Relaxed structures: amorphous SiO2/HfO2 with an oxide layer of 50% Al and 50% Ce

Each slab has the added oxide between SiO2 below and HfO2 above. Learned potentials melted, quenched and relaxed it. DFT then relaxed only its middle, for up to 12 steps.

A slab (Al4Ce4Hf24O110Si24), relaxed in r2SCAN:
166
Lattice="10.5 0 0 0 10.5 0 0 0 29" pbc="T T F"
O 1.498 8.148 5.14
O 9.318 9.075 5.242
O 4.139 8.991 5.27
O 6.758 9.815 5.509
O 3.448 6.298 5.56
Si 2.994 7.885 5.743
Si 0.307 8.926 5.931
O 0.81 10.486 6.034
Si 5.265 9.789 6.196
Si 8.231 9.89 6.168
O 5.073 0.924 6.37
O 8.931 0.849 6.559
O 4.364 3.748 6.6
O 0.397 2.699 6.812
Si 3.603 5.219 6.821
Si 0.012 1.104 6.923
Si 4.455 2.186 7.207
O 2.082 4.79 7.251
O 10.45 8.149 7.349
O 2.952 1.601 7.406
O 2.825 8.132 7.351
O 5.263 8.869 7.573
O 8.076 9.159 7.601
Si 1.056 3.74 7.921
O 4.382 6.175 7.928
O 8.307 6.559 8.02
Si 4.171 7.804 8.209
Si 9.045 8.014 8.179
O 0.596 0.721 8.421
O 5.297 2.321 8.606
Si 2.056 1.378 8.739
O 6.665 4.502 8.721
O 10.365 4.466 8.727
O 1.8 2.924 9.158
Si 7.505 5.785 9.186
Si 6.105 3.257 9.629
O 2.912 0.393 9.674
O 3.802 8.283 9.722
O 9.429 8.319 9.723
O 6.533 6.948 9.762
O 7.223 2.246 10.2
Si 9.845 4.306 10.267
O 8.477 5.174 10.341
Si 3.105 9.53 10.523
O 9.691 2.712 10.617
O 8.678 0.088 10.771
O 5.283 3.856 10.888
Si 8.469 1.679 11.024
O 1.673 9.043 11.071
Si 9.032 9.018 11.132
O 5.978 9.172 11.05
Si 6.512 7.646 11.225
O 0.25 4.99 11.414
O 7.984 7.961 11.784
O 3.811 9.975 11.916
O 5.704 6.619 12.149
O 2.689 4.906 12.161
Hf 4.612 4.994 12.334
O 10.063 9.037 12.372
Si 5.364 9.926 12.353
Si 1.05 9.641 12.455
O 0.926 0.74 12.563
O 8.364 1.904 12.634
O 5.914 0.88 12.706
Si 1.198 5.099 12.702
O 1.176 6.523 13.524
O 5.672 8.949 13.615
Ce 10.263 2.018 13.836
O 1.822 9.039 13.767
O 0.705 4.114 13.898
O 3.763 7.106 13.911
O 4.854 4.077 14.013
Si 2.223 7.56 14.243
Ce 6.669 2.096 14.302
O 7.765 3.853 14.573
Si 5.056 7.877 14.665
O 4.434 1.781 15.163
O 6.111 6.766 15.187
O 8.679 1.112 15.334
O 0.854 1.511 15.4
Al 4.208 3.488 15.577
O 1.975 7.274 15.821
O 4.364 8.794 15.801
Hf 7.213 5.272 15.904
O 6.522 0.171 15.981
O 9.24 5.613 16.012
Ce 0.715 5.4 16.051
O 8.915 9.043 16.295
Si 8.109 10.438 16.332
Hf 4.528 0.252 16.424
O 5.833 3.739 16.386
O 2.681 3.965 16.364
O 2.581 10.413 16.776
Al 1.054 0.7 16.876
O 4.297 1.938 17.938
O 0.49 7.196 17.924
Ce 2.583 8.406 17.921
O 8.202 0.122 17.987
O 7.236 5.246 17.956
O 0.508 9.943 18.037
O 0.846 1.974 18.09
O 0.572 4.431 18.204
O 4.471 7.37 18.271
Hf 9.347 8.64 18.337
O 4.71 9.822 18.268
O 4.259 4.504 18.445
O 8.082 2.762 18.459
Hf 2.573 3.327 18.471
Hf 6.091 3.468 18.478
O 7.426 7.971 18.487
Al 9.723 3.286 18.951
Al 5.8 8.494 19.02
Hf 4.357 0.709 19.73
Hf 0.605 5.986 19.676
O 2.392 7.028 19.694
Hf 0.858 0.623 19.776
Hf 7.936 0.994 19.781
O 6.062 1.88 19.819
Hf 4.196 5.993 19.77
Hf 7.595 6.199 19.756
O 2.601 1.855 19.904
O 9.427 7.146 19.859
O 2.529 9.82 20.046
O 9.76 1.919 20.103
O 2.379 4.557 20.137
O 9.453 4.611 20.139
O 9.498 9.86 20.127
O 6.105 4.613 20.192
O 6.095 9.851 20.223
O 5.873 7.152 20.261
O 0.767 0.492 21.842
O 4.252 0.485 21.837
O 7.772 0.487 21.841
O 0.769 5.741 21.837
O 4.269 5.737 21.84
O 7.75 5.74 21.842
O 0.763 3.218 22.039
O 4.261 3.208 22.023
O 7.757 3.214 22.029
O 0.767 8.464 22.029
O 4.265 8.46 22.031
O 7.769 8.464 22.039
Hf 2.515 4.332 22.32
Hf 6.007 4.334 22.324
Hf 9.51 4.329 22.322
Hf 2.516 9.582 22.322
Hf 6.015 9.575 22.321
Hf 9.519 9.583 22.328
Hf 0.763 1.746 23.426
Hf 4.259 1.745 23.418
Hf 7.76 1.748 23.42
Hf 0.767 6.998 23.42
Hf 4.264 6.994 23.424
Hf 7.764 6.993 23.426
O 2.511 0.454 23.798
O 6.01 0.453 23.784
O 9.517 0.455 23.799
O 2.517 2.896 23.848
O 6.007 2.894 23.848
O 9.505 2.895 23.848
O 2.517 5.704 23.792
O 6.01 5.702 23.802
O 9.512 5.704 23.788
O 2.514 8.146 23.85
O 6.014 8.144 23.851
O 9.519 8.144 23.851

A slab (Al4Ce4Hf24O110Si24), relaxed in r2SCAN:
166
Lattice="10.5 0 0 0 10.5 0 0 0 29" pbc="T T F"
O 9.98 6.447 5.214
O 8.835 9.25 5.234
O 8.344 1.584 5.641
O 1.002 4.284 5.56
Si 9.176 7.733 5.852
O 4.013 0.08 6.015
O 3.7 4.014 5.977
O 8.813 4.104 5.955
O 7.734 7.048 6.044
O 5.351 8.254 6.008
O 2.123 1.965 6.08
Si 10.143 5.045 6.054
Si 8.335 0.041 6.163
O 6.27 3.27 6.226
Si 2.203 3.553 6.386
O 1.362 9.98 6.439
Si 7.845 2.907 6.476
O 6.756 10.362 6.503
O 5.545 5.747 6.596
Si 5.262 9.753 6.631
Si 2.582 0.539 6.668
Si 6.294 7.138 6.725
Si 5.084 4.227 6.794
O 10.095 8.07 7.149
O 9.394 0.018 7.418
Si 0.196 9.522 7.504
O 10.331 5.324 7.656
O 1.98 3.914 7.974
O 7.871 2.614 8.091
O 4.989 9.603 8.219
O 2.798 0.661 8.267
O 6.611 7.559 8.273
O 4.756 4.007 8.363
Si 0.583 4.335 8.703
O 10.26 2.956 8.876
O 0.914 9.46 8.953
Si 5.921 8.705 9.226
Si 8.845 2.432 9.354
Si 2.02 0.1 9.594
O 7.106 9.614 9.805
O 8.977 0.924 9.908
Si 4.477 4.14 9.937
O 0.817 5.24 10.018
O 4.434 5.728 10.147
O 1.448 1.428 10.358
O 3.088 3.494 10.396
O 8.22 3.349 10.518
O 5.193 8.101 10.551
O 2.784 9.733 10.688
Si 7.89 0.118 10.792
O 5.634 3.532 10.883
Ce 0.712 7.128 10.92
O 9.093 6.827 11.159
Si 4.328 6.89 11.241
Si 2.348 2.412 11.34
O 6.858 1.234 11.383
Si 6.969 2.864 11.436
O 2.76 7.164 11.514
O 8.611 9.667 11.882
O 3.4 1.534 12.125
O 1.36 3.255 12.341
Al 2.937 10.366 12.354
O 5.146 6.417 12.59
Ce 7.98 7.603 12.734
O 7.394 3.361 12.917
O 10.394 8.119 12.944
O 9.307 1.467 13.024
O 0.832 5.747 13.118
O 1.33 10.391 13.058
O 4.076 9.605 13.426
Si 0.903 4.149 13.574
Hf 10.006 10.21 13.58
Si 8.622 2.698 13.759
O 9.856 3.777 14.02
Si 0.081 6.913 14.035
Si 5.105 6.413 14.25
O 9.08 6.388 14.309
O 8.281 9.18 14.443
O 6.362 7.433 14.517
O 3.705 7.003 14.769
O 1.763 4.114 14.927
O 5.455 5.037 15.012
Si 4.107 10.082 14.957
O 3.519 1.115 15.122
O 8.046 2.329 15.193
O 0.868 7.468 15.277
Al 6.892 8.805 15.48
O 10.42 0.015 15.592
O 5.56 9.887 15.622
O 2.909 9.37 15.89
Hf 2.578 7.405 16.305
Ce 1.954 1.045 16.47
Ce 9.455 4.661 16.461
Al 2.165 4.385 16.619
Al 7.146 2.244 16.658
Hf 5.586 4.658 16.989
O 3.55 5.58 17.033
O 7.719 8.624 17.023
O 0.361 2.951 17.075
O 7.56 3.937 17.145
Hf 9.37 9.818 17.145
O 5.513 2.548 17.199
O 1.137 5.717 17.178
O 2.898 2.958 17.271
O 9.099 6.365 17.399
O 7.908 0.875 17.468
O 6.213 6.381 17.693
O 3.583 0.507 18.149
O 3.536 7.987 18.122
O 0.288 8.434 18.118
O 0.277 0.56 18.246
Hf 3.982 2.424 18.925
Hf 0.082 6.342 18.901
Hf 7.234 7.694 18.871
O 4.644 4.35 18.954
O 10.069 4.456 19.003
Hf 0.181 2.598 19.136
Hf 3.886 6.179 19.137
O 6.081 9.465 19.134
Hf 3.997 9.488 19.333
O 8.712 9.573 19.253
Hf 7.323 0.567 19.394
Hf 0.333 9.618 19.745
O 5.561 1.503 19.848
O 2.057 2.197 19.767
O 1.999 6.523 19.809
O 9.019 1.694 19.878
O 8.927 7.008 19.868
O 5.459 7.1 19.915
O 2.18 9.784 20.071
O 0.283 3.109 21.469
O 3.782 3.107 21.472
O 7.287 3.112 21.474
O 0.288 8.358 21.481
O 3.797 8.361 21.48
O 7.293 8.363 21.484
O 0.288 0.584 21.663
O 3.788 0.585 21.669
O 7.289 0.589 21.676
O 0.288 5.837 21.667
O 3.788 5.838 21.667
O 7.288 5.839 21.674
Hf 2.037 1.703 21.953
Hf 5.537 1.703 21.96
Hf 9.039 1.704 21.957
Hf 2.039 6.954 21.962
Hf 5.54 6.955 21.966
Hf 9.04 6.957 21.967
Hf 0.286 4.367 23.052
Hf 3.784 4.368 23.053
Hf 7.287 4.368 23.058
Hf 0.29 9.621 23.059
Hf 3.789 9.619 23.061
Hf 7.29 9.621 23.065
O 2.035 3.078 23.422
O 5.535 3.078 23.427
O 9.037 3.079 23.426
O 2.042 8.329 23.431
O 5.54 8.331 23.436
O 9.04 8.33 23.439
O 2.036 0.271 23.485
O 5.536 0.271 23.489
O 9.043 0.272 23.486
O 2.037 5.517 23.483
O 5.534 5.517 23.489
O 9.039 5.518 23.487

A slab (Al4Ce4Hf24O110Si24), relaxed in r2SCAN:
166
Lattice="10.5 0 0 0 10.5 0 0 0 29" pbc="T T F"
O 6.786 10.088 5.202
O 1.712 0.873 5.33
O 9.535 0.22 5.407
O 4.285 0.281 5.395
O 4.627 8.132 5.461
O 4.343 5.45 5.709
O 7.779 2.079 5.761
O 3.583 2.873 5.754
O 2.183 6.984 5.777
Si 5.308 9.598 5.812
Si 8.001 0.454 5.94
Si 3.167 1.306 5.963
Si 0.483 0.132 6.142
O 9.868 6.897 6.086
Si 3.774 6.914 6.173
O 8.024 4.979 6.353
O 0.832 9.074 6.415
Si 4.42 4.039 6.537
Si 0.841 7.464 6.564
Si 7.532 3.424 6.685
O 5.934 3.531 6.743
Si 8.569 6.41 6.975
O 7.524 7.674 7.217
O 5.565 9.463 7.409
O 7.997 10.326 7.469
O 0.487 0.898 7.589
O 3.092 1.121 7.568
O 3.866 6.94 7.817
O 8.294 2.97 8.036
Si 7.041 9.083 7.971
O 3.903 4.361 8.051
O 1.005 6.893 8.088
Si 1.804 0.98 8.533
O 9.058 6.115 8.486
Si 3.947 5.738 8.924
Si 10.467 6.395 9.221
O 1.975 10.12 9.423
O 1.713 2.213 9.55
Si 8.25 2.572 9.624
O 5.393 6.022 9.649
O 6.894 9.098 9.552
O 9.35 1.383 9.879
O 0.537 5.143 10.077
O 2.93 5.819 10.171
O 10.343 7.655 10.224
O 6.893 2.109 10.373
O 8.803 3.861 10.459
O 4.289 9.364 10.493
Si 5.904 9.421 10.805
Si 2.82 9.924 10.796
Si 1.824 5.067 11.076
Si 5.885 6.383 11.143
Si 1.891 2.127 11.161
O 7.386 5.862 11.348
Si 9.687 0.979 11.409
O 2.908 0.894 11.509
O 2.357 3.616 11.549
Si 0.251 8.528 11.486
O 9.978 9.897 11.476
O 6.107 7.992 11.602
O 6.288 0.16 11.669
O 1.877 8.855 11.681
Si 8.11 4.48 11.78
O 0.51 1.781 11.906
Si 6.929 1.74 12.134
O 4.886 6.012 12.334
O 8.511 1.294 12.419
O 7.106 3.449 12.44
O 1.381 5.788 12.485
O 9.306 5.037 12.775
O 10.288 7.681 12.815
Si 10.427 6.069 13.203
O 6.244 1.543 13.627
Ce 5.472 7.446 13.902
O 3.686 9.119 14.306
Ce 1.931 8.062 14.517
O 3.478 6.449 14.725
O 0.095 6.165 14.823
Al 6.574 0.534 14.943
O 6.109 9.309 14.899
O 6.096 5.73 15.008
O 10.462 8.767 15.621
O 7.974 0.404 16.02
Hf 4.536 5.524 16.134
O 5.32 0.913 16.17
O 3.661 3.676 16.166
Al 9.982 7.106 16.222
Hf 4.349 9.5 16.25
Al 9.016 9.534 16.331
O 2.861 0.569 16.47
Al 3.973 1.97 16.511
O 8.346 7.826 16.457
O 2.536 8.215 16.458
O 5.147 7.565 16.603
O 0.412 6.539 17.628
Hf 6.812 7.375 17.78
O 5.787 5.441 17.901
O 1.018 2.228 17.982
Ce 2.052 4.084 18.043
O 3.269 5.958 18.029
O 8.544 2.534 18.134
O 6.324 9.404 18.054
O 9.042 9.928 18.05
O 3.542 2.246 18.24
O 6.107 2.467 18.197
O 8.293 5.847 18.175
Hf 7.371 0.723 18.311
O 1.031 9.423 18.281
O 3.647 9.407 18.317
Hf 2.179 0.558 18.523
Hf 2.071 7.732 18.456
Hf 7.267 4.107 18.652
O 0.57 4.473 19.468
Hf 9.756 6.107 19.629
O 5.862 7.447 19.639
Ce 10.021 2.388 19.669
Hf 4.589 5.81 19.736
Hf 4.801 2.352 19.807
Hf 4.967 9.32 19.796
Hf 10.01 9.401 19.752
O 5.926 0.616 19.878
O 0.699 0.606 20.044
O 0.644 7.594 19.952
O 8.516 0.624 20.144
O 3.298 4.141 20.083
O 5.865 4.174 20.125
O 8.607 7.777 20.119
O 3.384 0.662 20.224
O 8.568 4.263 20.217
O 3.353 7.588 20.161
O 4.456 2.42 21.858
O 9.707 2.416 21.854
O 4.457 5.919 21.857
O 9.706 5.915 21.855
O 4.456 9.417 21.857
O 9.706 9.415 21.855
O 7.177 5.916 22.05
O 1.928 2.416 22.053
O 7.179 2.416 22.052
O 1.928 5.918 22.052
O 1.928 9.418 22.052
O 7.177 9.416 22.05
Hf 3.04 0.667 22.341
Hf 8.29 0.666 22.337
Hf 3.041 4.169 22.341
Hf 8.292 4.166 22.337
Hf 3.042 7.668 22.34
Hf 8.29 7.667 22.337
Hf 0.454 2.416 23.441
Hf 5.705 2.416 23.442
Hf 0.453 5.915 23.44
Hf 5.704 5.915 23.441
Hf 0.455 9.415 23.441
Hf 5.705 9.415 23.442
O 4.407 0.669 23.815
O 9.656 0.669 23.812
O 4.407 4.173 23.817
O 9.657 4.168 23.813
O 4.408 7.669 23.816
O 9.657 7.667 23.812
O 1.599 0.665 23.865
O 6.849 0.666 23.863
O 1.598 4.166 23.863
O 6.849 4.165 23.863
O 1.599 7.666 23.864
O 6.85 7.665 23.86

A slab (Al4Ce4Hf24O110Si24), relaxed in r2SCAN:
166
Lattice="10.5 0 0 0 10.5 0 0 0 29" pbc="T T F"
O 10.209 9.089 5.385
O 5.078 9.391 5.45
O 7.659 10.104 5.375
O 9.969 1.146 5.472
O 5.818 1.536 5.489
O 4.571 6.675 5.566
O 2.568 8.235 5.585
O 1.618 2.688 5.735
O 4.926 4.071 5.936
Si 9.177 10.267 5.905
Si 6.171 0 5.951
O 2.42 5.132 5.976
Si 4.148 8.184 6.039
O 7.561 3.459 6.124
Si 1.2 8.951 6.099
O 1.77 10.483 6.111
Si 0.911 1.338 6.241
Si 6.017 2.934 6.329
Si 4.015 5.354 6.354
Si 1.333 4.062 6.57
O 10.188 4.301 6.576
Si 8.727 3.839 7.214
O 0.701 8.116 7.403
O 9.097 10.41 7.545
O 6.209 0.022 7.581
O 4.386 8.223 7.662
O 0.667 1.459 7.841
O 5.759 2.565 7.9
O 4.184 5.686 7.963
O 1.819 3.884 8.091
O 8.077 5.046 8.075
O 8.884 2.545 8.187
Si 9.695 1.157 8.431
Si 5.887 1.155 8.691
Si 4.749 7.035 8.722
O 6.361 6.863 8.932
Si 0.97 7.788 8.938
O 1.765 6.304 9.217
Si 7.267 5.619 9.331
O 4.403 1.233 9.386
Si 1.803 4.633 9.5
O 10.066 7.488 9.703
O 1.451 9.158 9.707
O 9.974 0.546 9.908
O 7.027 1.145 9.881
O 6.457 4.381 10.015
O 1.929 1.226 10.118
O 2.984 3.673 10.231
O 0.362 4.245 10.171
O 4.163 7.283 10.169
Si 3.29 2.023 10.296
Si 0.933 0.024 10.488
O 8.099 6.225 10.565
Si 9.386 7.027 11.082
Si 7.091 1.052 11.527
O 8.487 3.855 11.595
Si 6.88 4.106 11.552
Si 10.085 4.258 11.591
Si 3.912 7.538 11.742
O 3.795 1.644 11.805
O 3.308 9.02 11.938
O 6.202 2.583 11.972
O 10.186 5.854 11.994
O 6.194 10.323 11.96
O 0.81 10.453 12.101
O 9.156 8.086 12.245
O 8.436 1.27 12.338
O 2.983 6.351 12.302
O 6.179 5.083 12.543
O 0.21 3.233 12.631
O 5.295 7.699 12.667
Si 4.719 2.365 12.917
Hf 4.637 9.887 13.133
Al 9.543 2.148 13.377
O 3.967 3.642 13.434
Al 5.978 6.369 13.696
Si 1.07 10.358 13.711
O 5.127 1.245 13.955
Hf 3.025 5.295 13.981
O 2.618 0.132 14.173
Ce 9.872 7.251 14.16
O 0.695 8.88 14.232
O 0.031 1.01 14.4
O 7.568 6.127 14.486
O 1.127 5.798 14.672
O 8.914 3.053 14.803
O 4.608 6.049 14.776
O 4.804 9.16 14.986
O 8.698 8.366 15.498
O 6.111 3.666 15.795
O 2.664 4.236 15.826
Hf 7.915 4.733 15.851
Ce 3.645 10.217 16.24
O 7.8 0.787 16.343
Al 0.988 4.897 16.253
Hf 9.684 1.801 16.389
O 9.737 5.468 16.422
O 4.771 1.608 16.537
Al 6.559 2.071 16.564
Hf 4.258 3.663 16.75
O 0.572 3.179 16.998
Hf 8.468 9.421 17.02
O 10.29 10.467 17.108
O 8.177 3.058 17.215
O 2.161 9.266 17.413
O 6.571 9.171 17.547
O 7.424 5.849 17.584
O 1.404 5.946 17.684
O 2.999 2.692 18.151
O 4.399 5.086 18.227
O 6 2.697 18.266
O 9.652 8.347 18.45
Ce 9.636 6.139 18.679
O 4.249 10.375 18.712
O 9.691 1.684 18.778
Hf 0.862 9.587 18.788
Hf 0.923 2.776 19.013
Hf 6.093 5.984 19.053
Hf 2.761 6.198 19.072
O 4.526 7.462 19.098
Hf 7.961 2.625 19.189
Hf 5.7 9.124 19.243
O 9.742 4.184 19.286
Ce 4.435 1.798 19.41
O 1.675 0.87 19.641
O 6.94 0.837 19.749
O 1.707 7.83 19.699
O 1.978 4.427 19.792
O 7.1 4.407 19.818
O 7.086 7.64 19.758
O 0.438 2.568 21.36
O 5.688 2.571 21.364
O 0.443 6.071 21.362
O 5.691 6.069 21.363
O 0.441 9.573 21.363
O 5.691 9.572 21.364
O 2.966 2.571 21.562
O 8.217 2.569 21.559
O 2.97 6.069 21.56
O 8.219 6.07 21.557
O 2.969 9.571 21.56
O 8.218 9.57 21.567
Hf 1.855 0.819 21.845
Hf 7.106 0.82 21.849
Hf 1.856 4.32 21.847
Hf 7.105 4.32 21.846
Hf 1.858 7.82 21.846
Hf 7.107 7.819 21.848
Hf 9.693 2.568 22.947
Hf 4.444 6.068 22.95
Hf 9.692 6.069 22.948
Hf 4.443 9.57 22.949
Hf 4.441 2.57 22.951
Hf 9.695 9.569 22.951
O 0.491 0.821 23.32
O 5.739 0.821 23.322
O 0.488 4.319 23.317
O 5.739 4.319 23.32
O 0.49 7.821 23.319
O 5.74 7.818 23.32
O 3.298 0.82 23.373
O 8.549 0.822 23.375
O 3.297 4.32 23.375
O 8.547 4.32 23.37
O 3.299 7.821 23.372
O 8.549 7.817 23.374

A slab (Al4Ce4Hf24O110Si24), relaxed in r2SCAN:
166
Lattice="10.5 0 0 0 10.5 0 0 0 29" pbc="T T F"
O 7.376 3.233 5.002
O 6.539 0.26 5.41
Si 7.037 1.801 5.787
O 9.09 5.178 5.902
Si 7.638 4.477 6.043
O 6.461 5.6 5.956
O 8.537 1.467 6.315
O 4.227 7.091 6.416
O 10.352 9.984 6.372
O 5.668 2.308 6.527
O 6.605 8.215 6.475
O 0.634 2.072 6.595
O 10.481 7.232 6.63
Si 6.073 9.755 6.627
Si 5.798 6.813 6.785
O 4.453 9.65 6.764
Si 9.944 0.983 6.902
O 2.06 8.692 6.897
O 3.15 3.108 6.992
O 0.946 4.693 7.004
Si 10.15 5.696 7.028
Si 0.469 8.68 7.148
Si 3.575 8.362 7.234
Si 1.544 3.213 7.333
O 7.687 3.846 7.541
Si 4.573 2.698 7.653
O 6.627 10.364 8.043
O 5.784 6.479 8.393
O 9.738 0.863 8.502
O 9.519 5.755 8.521
O 4.537 1.378 8.609
O 5.279 3.87 8.568
O 0.088 8.867 8.729
O 3.736 7.984 8.823
O 1.504 2.949 8.921
Si 6.876 3.673 8.925
O 3.228 5.321 9.095
Si 5.978 0.838 9.174
Si 4.368 6.519 9.287
O 6.976 2.115 9.396
Si 10.116 10.206 9.564
Si 2.393 4.098 9.844
O 7.439 4.75 9.902
Si 8.796 5.718 10.005
O 7.874 7.062 10.421
O 8.948 9.545 10.501
O 5.888 0.138 10.607
O 0.589 0.46 10.628
O 10.16 6.928 10.659
O 3.4 3.229 10.797
O 1.387 4.827 10.841
O 4.702 6.557 10.873
Si 8.997 8.028 11.07
O 9.358 4.657 11.22
O 6.346 8.379 11.906
Si 5.602 9.814 11.938
Si 0.527 1.143 12.101
Si 5.587 6.953 12.166
O 4.032 9.671 12.164
O 10.039 2.417 12.3
Si 3.137 2.837 12.343
O 1.806 7.623 12.315
O 1.989 1.715 12.449
O 7.49 2.793 12.449
Si 8.906 3.573 12.366
Ce 0.669 5.955 12.412
O 6.545 5.781 12.64
O 9.283 8.107 12.69
O 4.48 2.327 13.067
O 2.672 4.222 13.134
O 0.092 10.453 13.112
O 6.305 0.022 13.267
O 4.608 7.371 13.465
Hf 2.926 8.725 13.483
O 8.92 4.59 13.668
Hf 6.25 2.085 13.788
Si 9.853 9.185 13.814
Al 7.277 5.17 14.066
O 2.744 10.45 14.526
O 0.513 8.402 14.642
Si 2.726 4.668 14.714
O 8.611 9.621 14.695
O 1.524 5.761 14.777
O 6.44 3.757 14.872
Al 6.937 9.902 14.877
O 4.13 5.342 15.184
Al 4.889 7.21 15.291
O 6.652 6.207 15.354
O 3.176 7.991 15.432
O 6.688 1.026 15.584
O 2.497 3.367 15.613
O 5.935 8.729 15.706
Hf 1.28 7.295 16.208
Hf 5.7 4.806 16.503
Ce 2.832 10.378 16.516
O 5.053 6.691 17.15
O 10.26 6.44 17.241
O 4.319 1.729 17.455
Hf 2.592 2.962 17.545
O 1.241 8.992 17.473
O 8.206 8.739 17.623
O 1.418 1.354 17.67
O 6.818 3.675 17.71
O 2.308 6.316 17.67
O 4.183 9.228 17.665
Hf 6.322 8.271 17.79
Ce 6.651 1.427 17.946
O 4.186 4.381 18.056
O 0.89 3.951 18.244
Al 9.037 7.324 18.161
O 7.65 6.264 18.424
Hf 3.911 6.39 18.936
O 8.728 2.612 19.048
O 6.12 10.08 18.981
Hf 0.83 5.763 19.085
Hf 7.755 4.443 19.437
O 10.256 7.588 19.472
O 5.336 7.695 19.531
Hf 0.933 9.218 19.505
Ce 0.265 2.232 19.563
Hf 4.186 9.396 19.65
O 2.693 2.64 19.652
O 2.704 7.957 19.664
Hf 4.5 3.339 19.85
O 6.012 2.119 19.857
O 10.078 0.172 19.962
O 5.852 5.004 20.091
O 9.619 5.051 20.052
O 2.611 5.33 20.115
O 2.527 10.48 20.1
O 7.831 3.963 21.747
O 0.829 9.209 21.75
O 4.338 9.21 21.748
O 0.835 3.958 21.753
O 4.329 3.959 21.752
O 7.828 9.211 21.75
O 0.831 1.234 21.95
O 4.334 1.234 21.943
O 7.832 1.239 21.934
O 0.834 6.484 21.945
O 4.332 6.486 21.941
O 7.831 6.486 21.943
Hf 2.581 0.121 22.233
Hf 6.084 0.119 22.232
Hf 9.579 0.121 22.234
Hf 2.582 5.369 22.238
Hf 6.08 5.371 22.233
Hf 9.581 5.372 22.233
Hf 0.831 2.707 23.337
Hf 4.333 2.704 23.335
Hf 7.831 2.705 23.329
Hf 0.832 7.955 23.333
Hf 4.333 7.955 23.333
Hf 7.831 7.956 23.334
O 2.581 3.997 23.711
O 6.08 3.996 23.703
O 9.58 3.999 23.704
O 2.582 9.248 23.702
O 6.081 9.247 23.708
O 9.576 9.248 23.705
O 2.583 1.556 23.761
O 6.086 1.554 23.758
O 9.577 1.557 23.76
O 2.583 6.807 23.761
O 6.08 6.805 23.76
O 9.581 6.807 23.759
